Relaxed point defects in SiC2Be2 (P42/nmc)

Each is one defect in a periodic cell, named by the atoms that it adds and removes. Nearby atoms may have rearranged, and its site needn't be the most stable one. Unless it was free, the lattice is the bulk crystal's, which may come from another functional.

One interstitial Si atom (Be40C40Si21, charge +4), loosely relaxed in r2SCAN:
101
Lattice="3.0467 9.1402 0 9.1402 -3.0467 0 3.0467 3.0467 -8.8338" pbc="T T T"
Si 6.274 2.852 -8.828
Si 9.143 3.039 -8.828
Si 4.572 4.562 -8.832
Si 9.188 6.083 -8.824
Si 6.283 6.256 -8.821
Si 9.142 9.087 -8.83
C 12.232 1.516 -7.791
C 6.051 4.557 -7.786
C 9.171 1.518 -7.713
C 9.106 4.557 -7.707
C 12.156 4.604 -7.67
C 6.109 7.637 -7.658
C 9.141 7.595 -7.691
C 12.181 7.623 -7.7
C 6.082 10.629 -7.668
C 9.168 10.614 -7.664
Be 7.661 1.483 -6.805
Be 10.684 1.516 -6.81
Be 7.596 4.562 -6.799
Be 10.62 4.597 -6.805
Be 7.643 7.637 -6.803
Be 10.663 7.61 -6.832
Be 13.686 7.577 -6.838
Be 4.558 7.657 -6.836
Be 7.627 10.612 -6.833
Be 4.574 4.561 -6.596
Be 9.153 -0.025 -6.426
Be 3.058 2.947 -6.37
Be 6.097 2.942 -6.356
Be 9.14 3.039 -6.422
Be 12.184 3.131 -6.362
Be 9.123 6.103 -6.412
Be 12.158 6.09 -6.412
Be 6.097 9.126 -6.396
Be 9.165 9.123 -6.401
Be 6.084 6.185 -6.344
C 10.678 0.005 -5.573
C 7.616 3.045 -5.556
C 10.668 3.028 -5.561
C 7.603 6.08 -5.551
C 4.56 9.121 -5.568
C 4.573 3.056 -5.542
C 4.562 6.07 -5.54
C 10.648 6.08 -5.549
C 7.626 9.144 -5.548
C 10.681 9.132 -5.546
Si 13.708 7.61 -4.48
Si 4.577 1.518 -4.412
Si 7.618 1.513 -4.415
Si 10.663 1.516 -4.415
Si 7.616 4.56 -4.402
Si 10.655 4.556 -4.415
Si 4.56 7.612 -4.41
Si 7.614 7.609 -4.412
Si 10.656 7.602 -4.431
Si 4.569 4.566 -4.348
C 9.158 -1.536 -3.294
C 3.031 1.523 -3.29
C 6.086 1.528 -3.274
C 9.149 1.505 -3.274
C 9.141 4.544 -3.282
C 3.032 4.561 -3.254
C 6.095 4.581 -3.264
C 12.191 4.563 -3.268
C 6.082 7.627 -3.274
C 9.144 7.602 -3.28
Be 9.032 -0.015 -2.489
Be 3.136 3.04 -2.458
Be 12.092 6.085 -2.474
Be 6.179 9.143 -2.469
Be 6.091 -0.007 -2.44
Be 9.121 3.023 -2.415
Be 6.103 3.063 -2.416
Be 3.041 6.089 -2.399
Be 6.112 6.108 -2.407
Be 9.129 6.061 -2.434
Be 1.521 1.522 -2.23
Be 7.57 -1.541 -2.004
Be 4.617 1.525 -1.993
Be 7.587 1.542 -2.024
Be 10.665 1.496 -2.018
Be 10.626 4.521 -2.025
Be 4.612 4.607 -1.988
Be 7.615 4.563 -1.995
Be 4.571 7.63 -2.018
Be 7.651 7.588 -2.021
C 4.599 -0.021 -1.166
C 7.59 0.006 -1.171
C 4.61 3.063 -1.154
C 10.62 6.06 -1.167
C 7.627 3.039 -1.135
C 10.665 3.007 -1.118
C 4.568 6.122 -1.112
C 7.602 6.087 -1.137
C 1.521 0.041 -1.043
C 1.534 2.994 -1.037
Si 8.972 0.182 -0.005
Si 9.139 3.085 -0.004
Si 11.998 5.916 -0.002
Si 3.047 6.086 0
Si 9.093 6.089 -0.001

One interstitial Si atom (Be40C40Si21, charge +3, atomic moments summing to 0.3 μB), loosely relaxed in r2SCAN:
101
Lattice="3.0467 9.1402 0 9.1402 -3.0467 0 3.0467 3.0467 -8.8338" pbc="T T T"
Si 6.261 2.869 -8.822
Si 9.144 3.041 -8.823
Si 12.023 3.211 -8.828
Si 4.57 4.564 -8.824
Si 9.182 6.082 -8.82
Si 6.287 6.246 -8.81
Si 15.05 8.978 -8.831
Si 6.093 9.133 -8.831
Si 9.138 9.094 -8.826
Si 12.142 9.138 -8.832
C 12.237 1.516 -7.776
C 6.044 4.559 -7.771
C 9.168 1.516 -7.712
C 9.108 4.558 -7.705
C 12.159 4.6 -7.673
C 6.108 7.637 -7.662
C 9.141 7.598 -7.693
C 12.181 7.622 -7.701
C 6.081 10.632 -7.672
C 9.166 10.619 -7.665
Be 7.657 1.482 -6.809
Be 10.685 1.514 -6.817
Be 7.592 4.564 -6.809
Be 10.623 4.591 -6.812
Be 7.642 7.633 -6.809
Be 10.663 7.609 -6.836
Be 13.687 7.575 -6.842
Be 4.56 7.655 -6.845
Be 7.624 10.614 -6.839
Be 4.574 4.562 -6.589
Be 9.153 -0.028 -6.424
Be 3.056 2.947 -6.365
Be 6.096 2.94 -6.35
Be 9.14 3.037 -6.422
Be 12.187 3.126 -6.359
Be 9.124 6.099 -6.413
Be 12.16 6.086 -6.415
Be 6.098 9.124 -6.402
Be 9.163 9.124 -6.404
Be 6.086 6.185 -6.342
C 10.674 0 -5.567
C 7.617 3.044 -5.554
C 10.666 3.027 -5.561
C 10.649 6.08 -5.552
C 4.562 9.118 -5.571
C 7.625 9.143 -5.55
C 4.572 3.049 -5.536
C 4.563 6.077 -5.534
C 7.606 6.083 -5.55
C 10.678 9.13 -5.547
Si 13.706 7.601 -4.473
Si 4.582 1.514 -4.408
Si 7.617 1.511 -4.413
Si 10.662 1.515 -4.415
Si 7.618 4.564 -4.403
Si 10.651 4.556 -4.416
Si 4.56 7.618 -4.405
Si 7.617 7.612 -4.409
Si 10.65 7.599 -4.429
Si 4.568 4.564 -4.348
C 3.039 1.524 -3.295
C 6.09 1.53 -3.271
C 9.148 1.507 -3.273
C 9.139 4.544 -3.28
C 3.032 4.563 -3.257
C 6.098 4.582 -3.265
C 12.186 4.559 -3.273
C 6.086 7.626 -3.275
C 9.144 7.604 -3.275
C 12.194 7.604 -3.299
Be 9.029 -0.018 -2.496
Be 3.136 3.039 -2.465
Be 12.092 6.082 -2.487
Be 6.178 9.145 -2.478
Be 6.094 -0.006 -2.44
Be 9.123 3.023 -2.416
Be 6.099 3.064 -2.417
Be 3.039 6.088 -2.405
Be 6.113 6.109 -2.41
Be 9.131 6.062 -2.435
Be 1.519 1.521 -2.242
Be 7.574 -1.539 -2.002
Be 4.619 1.528 -1.99
Be 7.589 1.542 -2.02
Be 10.668 1.49 -2.015
Be 10.628 4.523 -2.027
Be 4.609 4.608 -1.99
Be 7.617 4.564 -1.993
Be 4.573 7.638 -2.018
Be 7.651 7.592 -2.019
C 4.595 -0.019 -1.162
C 7.594 0.007 -1.168
C 4.612 3.066 -1.154
C 10.622 6.06 -1.166
C 1.519 0.049 -1.055
C 7.629 3.041 -1.13
C 10.667 3.007 -1.12
C 4.566 6.124 -1.114
C 7.601 6.089 -1.134
C 1.535 2.986 -1.047
Si 9.146 3.084 0.001

C in place of one Be atom (Be39C41Si20, charge +2), loosely relaxed in r2SCAN:
100
Lattice="3.0467 9.1402 0 9.1402 -3.0467 0 3.0467 3.0467 -8.8338" pbc="T T T"
Si 12.184 0.128 -8.77
Si 9.164 9.126 -8.829
C 12.184 1.691 -7.787
C 6.113 1.505 -7.705
C 9.153 1.519 -7.701
C 6.074 4.554 -7.69
C 9.133 4.567 -7.703
C 12.187 4.619 -7.709
C 6.098 7.599 -7.676
C 9.153 7.611 -7.694
C 12.191 7.628 -7.715
C 6.105 10.946 -7.397
Be 10.706 1.613 -6.93
Be 4.512 4.636 -6.914
Be 7.689 10.546 -6.85
Be 7.63 1.511 -6.837
Be 7.605 4.556 -6.837
Be 10.657 4.571 -6.849
Be 13.658 7.531 -6.842
Be 4.562 7.605 -6.83
Be 7.636 7.585 -6.824
Be 10.688 7.594 -6.833
Be 9.219 -0.005 -6.491
Be 6.022 3.032 -6.473
Be 12.176 3.056 -6.466
Be 9.113 3.049 -6.423
Be 12.175 6.047 -6.43
Be 6.091 6.069 -6.4
Be 9.144 6.073 -6.418
Be 6.107 9.108 -6.4
Be 9.2 9.085 -6.415
C 3.056 2.727 -6.162
C 7.701 -0.005 -5.557
C 10.874 -0.021 -5.572
C 4.372 3.032 -5.571
C 7.551 3.048 -5.565
C 10.653 3.054 -5.57
C 4.555 6.095 -5.566
C 7.616 6.083 -5.557
C 10.667 6.092 -5.557
C 4.575 9.128 -5.568
C 7.648 9.124 -5.563
Si 4.573 1.429 -4.367
Si 7.633 1.526 -4.438
Si 10.697 1.573 -4.415
Si 4.529 4.616 -4.403
Si 7.602 4.565 -4.424
Si 10.658 4.579 -4.422
Si 4.561 7.602 -4.414
Si 7.627 7.587 -4.416
Si 10.686 7.608 -4.423
Si 4.585 10.565 -4.365
C 9.165 -1.524 -3.287
C 3.055 1.503 -3.267
C 6.096 1.529 -3.307
C 9.168 1.523 -3.308
C 3.046 4.588 -3.27
C 6.062 4.567 -3.299
C 9.138 4.569 -3.286
C 12.187 4.583 -3.28
C 6.089 7.619 -3.287
C 9.153 7.62 -3.292
Be 6.104 0.004 -2.424
Be 9.153 0.004 -2.44
Be 6.083 3.049 -2.428
Be 9.124 3.048 -2.44
Be 3.037 3.051 -2.419
Be 3.048 6.116 -2.449
Be 6.118 6.095 -2.434
Be 9.142 6.095 -2.436
Be 12.19 6.096 -2.38
Be 6.097 9.125 -2.389
Be 7.616 -1.515 -1.993
Be 1.518 1.523 -1.962
Be 4.567 1.518 -1.97
Be 7.607 1.533 -2.022
Be 10.685 1.535 -2.021
Be 4.57 4.565 -1.998
Be 7.635 4.57 -2.006
Be 10.687 4.585 -1.989
Be 4.552 7.623 -1.979
Be 7.63 7.621 -2.001
C 7.607 0.027 -1.174
C 1.545 3.073 -1.158
C 7.618 3.05 -1.156
C 7.613 6.092 -1.152
C 4.574 -0.007 -1.132
C 4.569 3.043 -1.13
C 10.683 3.064 -1.112
C 4.557 6.099 -1.103
C 10.68 6.104 -1.122
C 4.558 9.137 -1.102
Si 9.137 0.096 -0.051
Si 3.05 5.884 -0.085
Si 3.052 -0.014 -0.006
Si 6.105 0.007 -0.007
Si 3.045 3.009 -0.011
Si 6.102 3.044 0
Si 9.126 3.075 -0.002
Si 9.145 6.104 -0.023

C in place of one Be atom (Be39C41Si20, charge +1, atomic moments summing to 0.6 μB), loosely relaxed in r2SCAN:
100
Lattice="3.0467 9.1402 0 9.1402 -3.0467 0 3.0467 3.0467 -8.8338" pbc="T T T"
Si 12.19 0.12 -8.781
Si 6.098 9.079 -8.816
C 12.186 1.674 -7.777
C 6.11 1.509 -7.708
C 9.155 1.525 -7.704
C 6.078 4.566 -7.697
C 9.136 4.571 -7.701
C 12.185 4.614 -7.71
C 6.097 7.607 -7.678
C 9.155 7.612 -7.696
C 12.192 7.625 -7.713
C 6.102 10.851 -7.522
Be 10.708 1.568 -6.905
Be 4.518 4.602 -6.897
Be 7.63 1.512 -6.842
Be 7.605 4.559 -6.841
Be 10.66 4.562 -6.841
Be 13.667 7.527 -6.834
Be 4.561 7.599 -6.83
Be 7.634 7.586 -6.829
Be 10.687 7.598 -6.832
Be 7.679 10.562 -6.839
Be 9.22 -0.013 -6.48
Be 6.024 3.03 -6.475
Be 12.179 3.035 -6.466
Be 9.12 3.042 -6.426
Be 12.175 6.047 -6.429
Be 6.087 6.074 -6.409
Be 9.146 6.075 -6.418
Be 6.106 9.078 -6.369
Be 9.194 9.091 -6.419
C 3.049 2.589 -6.152
C 10.844 -0.058 -5.578
C 7.694 -0.002 -5.559
C 4.397 2.991 -5.584
C 7.555 3.048 -5.567
C 10.655 3.06 -5.567
C 4.555 6.099 -5.563
C 7.616 6.086 -5.557
C 10.668 6.095 -5.553
C 4.57 9.129 -5.561
C 7.65 9.126 -5.56
Si 4.578 1.471 -4.385
Si 7.63 1.526 -4.435
Si 10.698 1.557 -4.434
Si 4.526 4.598 -4.426
Si 7.604 4.566 -4.427
Si 10.659 4.577 -4.418
Si 4.556 7.605 -4.413
Si 7.63 7.597 -4.418
Si 10.685 7.613 -4.419
Si 4.578 10.605 -4.38
C 9.155 -1.525 -3.277
C 3.057 1.509 -3.268
C 6.103 1.527 -3.297
C 9.172 1.525 -3.313
C 3.046 4.586 -3.279
C 6.06 4.568 -3.308
C 9.136 4.573 -3.285
C 12.184 4.58 -3.273
C 6.091 7.618 -3.289
C 9.151 7.622 -3.291
Be 6.106 0.006 -2.423
Be 9.157 0.008 -2.439
Be 3.036 3.054 -2.425
Be 6.075 3.053 -2.431
Be 9.129 3.051 -2.438
Be 3.048 6.111 -2.412
Be 6.106 6.098 -2.437
Be 9.146 6.1 -2.43
Be 12.189 6.099 -2.382
Be 6.095 9.132 -2.403
Be 7.623 -1.509 -1.997
Be 1.529 1.531 -1.974
Be 4.564 1.522 -1.98
Be 7.599 1.534 -2.022
Be 10.689 1.548 -2.008
Be 4.563 4.579 -1.991
Be 7.635 4.571 -2.008
Be 10.684 4.589 -1.983
Be 4.559 7.629 -1.979
Be 7.628 7.622 -2.004
C 7.608 0.029 -1.168
C 1.543 3.079 -1.16
C 7.621 3.052 -1.155
C 7.613 6.094 -1.151
C 1.52 0.009 -1.116
C 4.575 -0.004 -1.133
C 4.573 3.051 -1.134
C 10.689 3.075 -1.104
C 4.553 6.11 -1.099
C 10.674 6.114 -1.126
Si 3.051 0 -0.008
Si 6.105 0.011 -0.008
Si 9.14 0.082 -0.045
Si 3.047 3.039 -0.009
Si 6.101 3.046 -0.004
Si 9.135 3.072 -0.006
Si 6.108 6.085 0
Si 9.147 6.106 -0.018

Be in place of one C atom (Be41C39Si20, charge -2), loosely relaxed in r2SCAN:
100
Lattice="3.0467 9.1402 0 9.1402 -3.0467 0 3.0467 3.0467 -8.8338" pbc="T T T"
Si 12.195 3.121 -8.813
Si 12.201 9.179 -8.829
Si 6.089 12.11 -8.819
C 6.065 1.521 -7.698
C 9.092 1.539 -7.681
Be 12.185 1.523 -7.729
C 6.139 4.556 -7.687
C 9.169 4.575 -7.697
C 12.195 4.684 -7.714
C 6.09 7.569 -7.707
C 9.141 7.617 -7.698
C 12.187 7.663 -7.696
C 6.081 10.551 -7.715
Be 7.588 1.531 -6.836
Be 10.599 1.532 -6.753
Be 4.632 4.572 -6.755
Be 7.643 4.573 -6.842
Be 10.698 4.556 -6.841
Be 4.558 7.597 -6.84
Be 7.613 7.607 -6.835
Be 10.666 7.631 -6.823
Be 13.723 7.632 -6.828
Be 7.58 10.682 -6.84
Be 9.131 -0.001 -6.417
Be 6.088 3.044 -6.424
Be 9.137 3.05 -6.42
Be 12.192 2.971 -6.426
Be 3.034 3.124 -6.429
Be 6.101 6.095 -6.433
Be 9.157 6.089 -6.42
Be 12.194 6.089 -6.436
Be 6.084 9.146 -6.436
Be 9.123 9.143 -6.419
C 7.611 3.044 -5.557
C 7.629 6.086 -5.561
C 7.609 9.125 -5.552
C 10.64 -0.024 -5.516
C 4.578 3.022 -5.533
C 10.649 3.081 -5.525
C 4.592 6.126 -5.53
C 10.671 6.11 -5.543
C 4.57 9.146 -5.541
C 10.65 9.14 -5.547
Si 10.655 -1.524 -4.403
Si 4.567 1.525 -4.422
Si 7.613 1.523 -4.421
Si 10.659 1.527 -4.424
Si 4.567 4.577 -4.43
Si 7.614 4.562 -4.428
Si 10.656 4.575 -4.419
Si 4.573 7.62 -4.421
Si 7.619 7.608 -4.419
Si 10.661 7.617 -4.399
C 9.131 -1.527 -3.255
C 3.054 1.518 -3.279
C 6.093 1.526 -3.29
C 9.136 1.524 -3.283
C 3.055 4.582 -3.3
C 6.095 4.571 -3.292
C 9.12 4.57 -3.287
C 12.184 4.577 -3.28
C 6.109 7.61 -3.287
C 9.133 7.618 -3.279
Be 6.119 0.013 -2.416
Be 9.137 0.002 -2.387
Be 6.086 3.048 -2.425
Be 9.133 3.043 -2.42
Be 3.025 3.057 -2.431
Be 3.047 6.101 -2.423
Be 6.106 6.091 -2.422
Be 9.16 6.087 -2.411
Be 12.188 6.089 -2.388
Be 6.078 9.125 -2.414
Be 7.637 -1.522 -1.963
Be 1.518 1.518 -1.973
Be 4.562 1.516 -2.003
Be 7.607 1.538 -2.012
Be 10.671 1.531 -2.023
Be 4.571 4.559 -2.012
Be 7.622 4.586 -2.009
Be 10.659 4.563 -2.02
Be 4.587 7.597 -2.021
Be 7.631 7.629 -1.999
C 7.591 0.038 -1.172
C 10.662 3.045 -1.155
C 1.556 3.074 -1.186
C 10.624 6.062 -1.174
C 4.601 9.097 -1.18
C 4.572 0.002 -1.122
C 4.577 3.039 -1.138
C 7.616 3.069 -1.144
C 4.569 6.071 -1.148
C 7.608 6.105 -1.129
Si 3.03 0.008 -0.001
Si 6.115 -0.001 0.001
Si 3.029 3.008 -0.007
Si 6.099 3.048 -0.004
Si 9.146 3.104 -0.001
Si 3.042 6.038 -0.003
Si 6.086 6.097 -0.002

Be in place of one C atom (Be41C39Si20, charge -1, atomic moments summing to 0.6 μB), loosely relaxed in r2SCAN:
100
Lattice="3.0467 9.1402 0 9.1402 -3.0467 0 3.0467 3.0467 -8.8338" pbc="T T T"
Be 12.188 1.522 -7.767
C 6.086 1.517 -7.697
C 9.155 1.541 -7.686
C 6.076 4.553 -7.69
C 9.149 4.578 -7.697
C 12.188 4.689 -7.714
C 6.086 7.569 -7.703
C 9.141 7.617 -7.699
C 12.192 7.666 -7.695
C 6.089 10.548 -7.712
Be 7.618 1.53 -6.835
Be 7.614 4.574 -6.838
Be 10.684 4.586 -6.841
Be 4.555 7.618 -6.841
Be 7.614 7.609 -6.837
Be 10.665 7.632 -6.828
Be 13.726 7.615 -6.831
Be 7.596 10.652 -6.839
Be 10.612 1.533 -6.663
Be 4.619 4.565 -6.663
Be 9.139 -0.015 -6.425
Be 6.09 3.025 -6.433
Be 12.191 3.001 -6.432
Be 3.046 3.093 -6.429
Be 9.14 3.067 -6.432
Be 6.094 6.109 -6.435
Be 9.147 6.092 -6.421
Be 12.191 6.097 -6.435
Be 6.088 9.14 -6.435
Be 9.133 9.141 -6.42
C 7.613 3.045 -5.566
C 7.62 6.085 -5.563
C 7.613 9.13 -5.553
C 10.659 9.142 -5.552
C 10.652 -0.014 -5.524
C 4.58 3.028 -5.534
C 10.654 3.071 -5.534
C 4.584 6.113 -5.534
C 10.667 6.106 -5.55
C 4.571 9.144 -5.546
Si 10.658 -1.524 -4.404
Si 4.566 1.523 -4.417
Si 7.616 1.526 -4.426
Si 10.662 1.528 -4.401
Si 4.565 4.574 -4.401
Si 7.616 4.56 -4.429
Si 10.659 4.575 -4.421
Si 4.568 7.618 -4.42
Si 7.619 7.607 -4.421
Si 10.664 7.617 -4.407
C 9.135 -1.524 -3.263
C 3.048 1.518 -3.277
C 6.093 1.528 -3.294
C 9.137 1.526 -3.284
C 3.051 4.579 -3.286
C 6.096 4.57 -3.289
C 9.124 4.569 -3.292
C 12.184 4.574 -3.282
C 6.107 7.61 -3.292
C 9.138 7.62 -3.283
Be 6.114 0.015 -2.421
Be 9.136 0.003 -2.405
Be 6.086 3.048 -2.424
Be 9.131 3.045 -2.419
Be 3.025 3.054 -2.422
Be 3.047 6.102 -2.415
Be 6.104 6.091 -2.421
Be 9.156 6.086 -2.421
Be 12.185 6.09 -2.405
Be 6.079 9.123 -2.419
Be 7.636 -1.52 -1.967
Be 1.511 1.516 -1.97
Be 4.559 1.516 -2.002
Be 7.603 1.543 -2.018
Be 10.67 1.535 -2.01
Be 4.57 4.559 -1.997
Be 7.622 4.585 -2.009
Be 10.658 4.561 -2.024
Be 4.586 7.595 -2.024
Be 7.631 7.627 -2.003
C 7.585 0.042 -1.172
C 1.551 3.074 -1.176
C 10.629 6.063 -1.176
C 4.6 9.096 -1.175
C 4.571 0 -1.124
C 4.571 3.036 -1.135
C 10.662 3.048 -1.149
C 7.613 3.069 -1.144
C 4.573 6.073 -1.144
C 7.614 6.106 -1.132
Si 3.035 -0.003 -0.002
Si 6.105 0.008 -0.001
Si 9.136 0.126 -0.02
Si 3.031 3.011 -0.003
Si 6.094 3.051 -0.002
Si 9.142 3.116 -0.004
Si 3.047 6.03 -0.003
Si 6.094 6.094 -0.001
Si 9.155 6.128 0
Si 3.045 9.015 -0.023

Si in place of one Be atom (Be39C40Si21, charge +2), loosely relaxed in r2SCAN:
100
Lattice="3.0467 9.1402 0 9.1402 -3.0467 0 3.0467 3.0467 -8.8338" pbc="T T T"
Si 9.147 6.093 -8.833
C 6.105 1.518 -7.705
C 9.134 1.522 -7.71
C 12.187 1.473 -7.671
C 6.099 4.573 -7.704
C 9.134 4.568 -7.7
C 12.184 4.562 -7.689
C 6.104 7.622 -7.685
C 9.153 7.614 -7.698
C 12.188 7.608 -7.707
C 6.1 10.712 -7.669
Be 10.611 1.654 -6.85
Be 4.619 4.7 -6.85
Be 13.668 7.484 -6.853
Be 7.62 1.519 -6.826
Be 7.612 4.585 -6.83
Be 10.646 4.582 -6.842
Be 4.574 7.617 -6.847
Be 7.642 7.601 -6.837
Be 10.676 7.597 -6.834
Be 7.677 10.534 -6.842
Be 9.153 -0.004 -6.458
Si 3.051 3.044 -6.496
Be 6.087 3.045 -6.453
Be 9.106 3.082 -6.418
Be 12.181 3.119 -6.386
Be 6.119 6.12 -6.408
Be 9.144 6.089 -6.419
Be 12.17 6.056 -6.411
Be 6.108 9.057 -6.38
Be 9.178 9.098 -6.417
C 7.595 3.047 -5.553
C 10.65 3.042 -5.566
C 4.576 6.087 -5.566
C 7.626 6.091 -5.552
C 10.663 6.089 -5.555
C 4.572 9.137 -5.565
C 7.636 9.137 -5.557
C 10.693 9.139 -5.556
C 10.672 0 -5.528
C 4.569 3.044 -5.524
Si 4.589 1.48 -4.382
Si 7.619 1.522 -4.42
Si 10.649 1.56 -4.385
Si 4.584 4.601 -4.382
Si 7.617 4.562 -4.417
Si 10.651 4.575 -4.422
Si 4.574 7.607 -4.419
Si 7.631 7.598 -4.414
Si 10.665 7.62 -4.425
Si 4.565 10.628 -4.391
C 9.146 -1.525 -3.289
C 3.049 1.516 -3.284
C 6.101 1.518 -3.273
C 9.142 1.523 -3.276
C 3.047 4.571 -3.282
C 6.096 4.572 -3.273
C 9.142 4.564 -3.283
C 12.188 4.56 -3.302
C 6.097 7.615 -3.292
C 9.149 7.617 -3.283
Be 12.184 6.085 -2.473
Be 6.089 -0.007 -2.415
Be 9.144 -0.003 -2.426
Be 3.06 3.044 -2.425
Be 6.093 3.045 -2.414
Be 9.125 3.045 -2.419
Be 3.048 6.094 -2.42
Be 6.11 6.097 -2.416
Be 9.141 6.09 -2.431
Be 6.097 9.133 -2.42
Be 7.621 -1.525 -2.011
Be 1.53 1.524 -1.989
Be 4.576 1.522 -1.975
Be 7.621 1.516 -1.995
Be 10.669 1.522 -1.975
Be 4.578 4.576 -1.974
Be 7.621 4.566 -1.995
Be 10.66 4.56 -2.008
Be 4.576 7.611 -2.007
Be 7.627 7.615 -1.997
C 10.667 6.089 -1.153
C 4.57 -0.004 -1.137
C 7.627 -0.012 -1.125
C 1.521 3.041 -1.117
C 4.571 3.05 -1.132
C 7.62 3.039 -1.136
C 10.676 3.048 -1.117
C 4.566 6.101 -1.12
C 7.621 6.09 -1.141
C 4.575 9.136 -1.148
Si 12.19 6.093 -0.092
Si 3.055 -0.003 -0.007
Si 6.088 0.002 -0.002
Si 9.139 0.028 -0.009
Si 3.06 3.042 -0.001
Si 9.136 3.051 -0.005
Si 3.056 6.068 -0.003
Si 6.109 6.089 -0.001
Si 9.141 6.092 -0.015
